Relaxed structures: I4/m XeIF7(001) on I-4 Cu2ZnSnS4(001)

1 cell of XeIF7(001) on 2 of Cu2ZnSnS4(001), with [010] along [110]; the film is strained by +2.9% and +2.9% in the plane and −1.5% along its normal. The learned potential PET-MAD placed the film on the substrate, for up to three pairs of terminations. DFT then relaxed up to 6 Å on each side of the interface, with the rest of the substrate held and the rest of the film rigid, and the same atoms of each slab alone.

The interface (20 Cu, 56 F, 8 I, 40 S, 10 Sn, 8 Xe and 10 Zn atoms), relaxed in r2SCAN+rVV10:
152
Lattice="5.3958 5.3958 0 -5.3958 5.3958 0 0 0 64" pbc="T T F"
Sn -2.011 4.812 6.928
Cu -0.123 2.827 7.846
S 1.45 4.235 8.046
S 3.944 6.588 8.046
S -4.053 4.078 8.147
S -1.204 6.821 8.129
Zn 2.673 2.724 9.218
Cu 0.039 0.102 9.318
Zn 2.616 7.963 9.302
Cu -0.026 5.345 9.38
S -1.45 4.073 10.733
S 4.023 4.155 10.663
S -3.949 6.685 10.718
S 1.371 6.588 10.752
Sn -0.009 8.102 12.043
Sn 0.007 2.693 12.06
Cu -2.689 5.389 12.102
Cu 2.738 5.356 12.095
S -3.968 4.091 13.493
S 1.427 4.091 13.493
S -1.427 6.701 13.493
S 3.968 6.701 13.493
Zn 0 0 14.793
Cu -2.698 2.698 14.793
Cu 2.698 2.698 14.793
Zn 0 5.396 14.793
S 1.305 1.427 16.093
S -1.305 3.968 16.093
S 1.305 6.823 16.093
S -1.305 9.364 16.093
Cu 0 2.698 17.486
Sn -2.698 5.396 17.486
Sn 2.698 5.396 17.486
Cu 0 8.094 17.486
S -1.27 1.393 18.878
S 1.27 4.003 18.878
S -1.27 6.789 18.878
S 1.27 9.399 18.878
Cu 0 0 20.178
Zn -2.698 2.698 20.178
Zn 2.698 2.698 20.178
Cu 0 5.396 20.178
S -1.393 4.125 21.478
S 4.003 4.125 21.478
S -4.003 6.666 21.478
S 1.393 6.666 21.478
Sn 0 2.698 22.87
Cu -2.698 5.396 22.87
Cu 2.698 5.396 22.87
Sn 0 8.094 22.87
S -3.968 4.091 24.262
S 1.427 4.091 24.262
S -1.427 6.701 24.262
S 3.968 6.701 24.262
Zn 0 0 25.562
Cu -2.698 2.698 25.562
Cu 2.698 2.698 25.562
Zn 0 5.396 25.562
S 1.305 1.427 26.862
S -1.305 3.968 26.862
S 1.305 6.823 26.862
S -1.305 9.364 26.862
Cu -0.015 2.676 28.15
Sn 2.7 5.404 28.237
Cu 0.054 8.144 28.299
Sn -2.702 5.394 28.351
S -1.216 1.4 29.544
S 1.183 4.016 29.481
S -1.233 6.867 29.702
S 1.274 9.368 29.823
Zn 2.629 2.84 30.863
Cu 0.044 5.42 30.945
Zn -2.578 2.579 31.033
Cu 5.26 5.419 31.016
S 1.31 1.459 32.224
S 3.352 4.681 32.22
S 1.833 6.185 32.172
S -1.136 3.933 32.293
Cu -2.46 5.552 32.659
F 0.574 9.026 33.464
Sn 0.975 3.503 33.711
F 5.192 5.442 34.9
F -1.227 8.361 34.943
F -3.155 4.448 35.011
F 1.212 7.363 35.087
I 0.494 9.111 35.321
F 4.032 4.598 37.384
F -4.121 5.653 37.386
Xe -2.237 6.495 37.432
Xe 3.181 6.496 37.419
F -0.355 7.351 37.434
F 2.324 8.39 37.419
F 0.456 3.829 38.598
I 0.467 9.202 39.546
F -3.295 4.737 39.873
F 4.945 5.448 39.872
F 1.389 7.567 39.886
F -1.17 8.287 39.894
F 1.365 2.191 40.126
F -1.177 2.922 40.125
F 2.101 4.737 40.111
F -0.449 5.471 40.113
I 0.461 3.833 40.459
F 0.478 9.214 41.384
F 1.286 5.682 42.545
F -0.399 1.969 42.596
F 2.315 2.979 42.604
F -1.416 4.662 42.575
Xe -2.257 6.51 42.59
Xe 3.146 6.529 42.588
F 0.46 9.239 43.803
I 0.468 3.818 44.729
F 1.24 2.107 45.059
F -1.226 3.027 45.052
F 2.164 4.622 45.067
F -0.32 5.516 45.056
F -3.23 4.62 45.343
F 5.078 5.534 45.316
F 1.225 7.518 45.329
F -1.228 8.436 45.311
I 0.461 9.229 45.648
F 0.478 3.818 46.574
F -4.11 5.682 47.735
F 3.98 4.662 47.765
Xe -2.25 6.529 47.778
Xe 3.139 6.51 47.78
F -0.399 7.364 47.786
F 2.315 8.375 47.794
F 0.46 3.844 48.992
I 0.468 9.214 49.919
F -3.29 4.757 50.236
F 4.941 5.468 50.245
F 1.395 7.576 50.264
F -1.178 8.296 50.272
F 1.391 2.189 50.516
F -1.178 2.903 50.532
F 2.115 4.757 50.532
F -0.464 5.478 50.535
I 0.467 3.832 50.851
F 0.48 9.236 51.797
F -0.348 1.914 53.013
F 2.361 2.984 53.018
F -1.433 4.655 53.027
F 1.316 5.726 53.016
Xe -2.228 6.517 52.999
Xe 3.181 6.518 53.004
I 0.479 3.815 55.273
F 1.288 2.105 55.575
F -1.239 3.011 55.569
F 2.189 4.633 55.565
F -0.328 5.527 55.556
F 0.477 3.819 57.13

The strained slab of I4/m XeIF7(001) alone (56 F, 8 I and 8 Xe atoms), relaxed in r2SCAN+rVV10:
72
Lattice="5.3958 5.3958 0 -5.3958 5.3958 0 0 0 38.4" pbc="T T F"
F 0.491 9.299 7.355
F -3.183 4.667 8.9
F 5.119 5.627 8.901
F 1.259 7.581 8.908
F -1.232 8.539 8.902
I 0.49 9.301 9.185
F -3.035 3.058 11.405
F 4.006 4.752 11.409
F -4.069 5.775 11.404
Xe -2.219 6.599 11.401
Xe 3.183 6.603 11.407
F -0.365 7.419 11.406
F 0.465 3.905 12.614
I 0.476 9.299 13.553
F -3.282 4.824 13.882
F 4.953 5.538 13.892
F 1.396 7.661 13.876
F -1.158 8.38 13.893
F 1.376 2.272 14.139
F -1.167 2.999 14.14
F 2.112 4.814 14.12
F -0.441 5.549 14.127
I 0.47 3.913 14.469
F 0.487 9.294 15.395
F -0.39 2.049 16.606
F 2.324 3.059 16.614
F -1.407 4.742 16.585
F 1.295 5.762 16.555
Xe -2.248 6.59 16.6
Xe 3.155 6.609 16.598
F 0.469 9.319 17.813
I 0.477 3.898 18.739
F 1.249 2.187 19.069
F -1.217 3.107 19.062
F 2.173 4.701 19.077
F -0.311 5.596 19.067
F 5.087 5.614 19.326
F 1.234 7.598 19.34
F -1.219 8.516 19.321
F -3.221 4.699 19.353
I 0.47 9.309 19.659
F 0.487 3.898 20.585
F -4.101 5.762 21.745
F 3.989 4.742 21.776
Xe -2.241 6.609 21.788
Xe 3.148 6.59 21.79
F -0.39 7.444 21.796
F 2.324 8.455 21.805
F 0.469 3.924 23.003
I 0.477 9.294 23.929
F -3.281 4.837 24.247
F 4.95 5.548 24.255
F 1.404 7.656 24.275
F -1.169 8.376 24.282
F 1.4 2.269 24.526
F -1.169 2.983 24.542
F 2.124 4.837 24.543
F -0.454 5.558 24.546
I 0.476 3.912 24.861
F 0.488 9.316 25.807
F -0.34 1.994 27.023
F 2.37 3.064 27.028
F -1.424 4.735 27.038
F 1.325 5.805 27.026
Xe -2.219 6.597 27.009
Xe 3.19 6.598 27.014
I 0.488 3.895 29.283
F 1.297 2.185 29.585
F -1.23 3.091 29.579
F 2.198 4.713 29.576
F -0.319 5.606 29.566
F 0.486 3.899 31.14

The interface (20 Cu, 56 F, 8 I, 40 S, 10 Sn, 8 Xe and 10 Zn atoms), relaxed in r2SCAN+rVV10:
152
Lattice="5.3958 5.3958 0 -5.3958 5.3958 0 0 0 64" pbc="T T F"
Cu 2.668 2.717 6.726
Zn 0.033 10.752 6.899
S -1.291 3.991 7.286
S 1.276 6.786 7.282
S 1.306 1.464 7.682
S -1.312 9.31 7.677
Cu -0.228 2.874 8.899
Sn -2.445 5.202 8.873
Sn 2.458 5.595 8.864
Cu 0.237 7.917 8.896
S -1.304 1.371 10.27
S 1.247 4.002 10.267
S -1.238 6.794 10.274
S 1.303 9.428 10.266
Zn 2.698 2.699 11.547
Zn -2.701 2.701 11.576
Cu 0.001 5.392 11.59
Cu 5.391 5.397 11.559
S -1.393 4.125 12.867
S 4.003 4.125 12.867
S -4.003 6.666 12.867
S 1.393 6.666 12.867
Sn 0 2.698 14.259
Cu -2.698 5.396 14.259
Cu 2.698 5.396 14.259
Sn 0 8.094 14.259
S -3.968 4.091 15.651
S 1.427 4.091 15.651
S -1.427 6.701 15.651
S 3.968 6.701 15.651
Zn 0 0 16.951
Cu -2.698 2.698 16.951
Cu 2.698 2.698 16.951
Zn 0 5.396 16.951
S 1.305 1.427 18.251
S -1.305 3.968 18.251
S 1.305 6.823 18.251
S -1.305 9.364 18.251
Cu 0 2.698 19.643
Sn -2.698 5.396 19.643
Sn 2.698 5.396 19.643
Cu 0 8.094 19.643
S -1.27 1.393 21.036
S 1.27 4.003 21.036
S -1.27 6.789 21.036
S 1.27 9.399 21.036
Cu 0 0 22.336
Zn -2.698 2.698 22.336
Zn 2.698 2.698 22.336
Cu 0 5.396 22.336
S -1.393 4.125 23.636
S 4.003 4.125 23.636
S -4.003 6.666 23.636
S 1.393 6.666 23.636
Sn 0 2.698 25.028
Cu -2.698 5.396 25.028
Cu 2.698 5.396 25.028
Sn 0 8.094 25.028
S -3.968 4.091 26.42
S 1.427 4.091 26.42
S -1.427 6.701 26.42
S 3.968 6.701 26.42
Cu -2.644 8.125 27.724
Cu 2.681 8.057 27.724
Zn 0.046 5.429 27.764
Zn 5.383 5.385 27.757
S 1.313 1.482 28.922
S -1.338 4.005 28.935
S -1.264 9.353 29.015
S 1.399 6.758 29.062
Cu 0.105 2.924 30.345
Sn -2.726 5.447 30.4
Cu 0.038 8.039 30.418
Sn 2.831 5.405 30.63
S -0.913 1.378 31.67
S 1.319 9.434 31.721
S 1.673 3.583 31.779
S -1.279 6.733 31.776
Cu 0.14 5.099 32.061
F 1.652 6.435 32.191
Zn -2.576 2.645 32.782
F 1 8 34.246
F -1.897 2.514 34.489
F 1.622 5.381 34.727
F -0.288 6.632 35.65
I 1.519 6.967 35.819
F 0.907 8.469 36.82
F 1.19 5.876 37.365
F 3.702 6.298 37.41
Xe -1.578 4.258 37.685
Xe 3.901 4.337 37.926
F -1.221 7.79 38.312
F 1.142 1.736 39.167
I 1.037 7.174 40.111
F 2.05 5.572 40.26
F 2.669 8.108 40.369
F -0.511 6.15 40.467
F 0.111 8.782 40.541
F -0.532 0.833 40.66
F 0.238 3.374 40.691
F -3.382 5.469 40.681
F -2.628 8.027 40.716
I 1.121 1.721 41.017
F 1.138 7.102 41.943
F -0.756 2.55 43.134
F 1.945 3.57 43.104
Xe -1.597 4.398 43.148
Xe 3.806 4.417 43.147
F -5.135 5.252 43.154
F -2.421 6.263 43.163
F 1.12 7.127 44.361
I 1.128 1.706 45.287
F -0.567 0.915 45.611
F 0.34 3.404 45.615
F -3.496 5.391 45.617
F -2.572 7.905 45.626
F 1.884 5.405 45.888
F -0.568 6.323 45.87
F 2.825 7.903 45.902
F 0.342 8.818 45.875
I 1.121 7.117 46.207
F 1.138 1.706 47.133
F -3.45 3.57 48.294
Xe -1.59 4.417 48.337
Xe 3.799 4.398 48.338
F 0.261 5.252 48.344
F -0.756 7.946 48.324
F 2.974 6.263 48.353
F 1.12 1.731 49.551
I 1.128 7.101 50.477
F -2.631 2.645 50.795
F 2.055 5.464 50.823
F -0.518 6.184 50.831
F 0.205 8.752 50.803
F -0.518 0.791 51.091
F 0.196 3.366 51.094
F -3.345 5.472 51.075
F -2.621 8.04 51.091
I 1.126 1.72 51.409
F 1.139 7.124 52.355
F -0.773 2.543 53.586
F 1.975 3.613 53.575
Xe -1.568 4.405 53.557
Xe 3.841 4.406 53.562
F -5.085 5.197 53.572
F -2.375 6.268 53.576
I 1.139 1.702 55.832
F -0.579 0.898 56.128
F 0.331 3.414 56.115
F -3.448 5.389 56.134
F -2.547 7.916 56.124
F 1.137 1.707 57.688
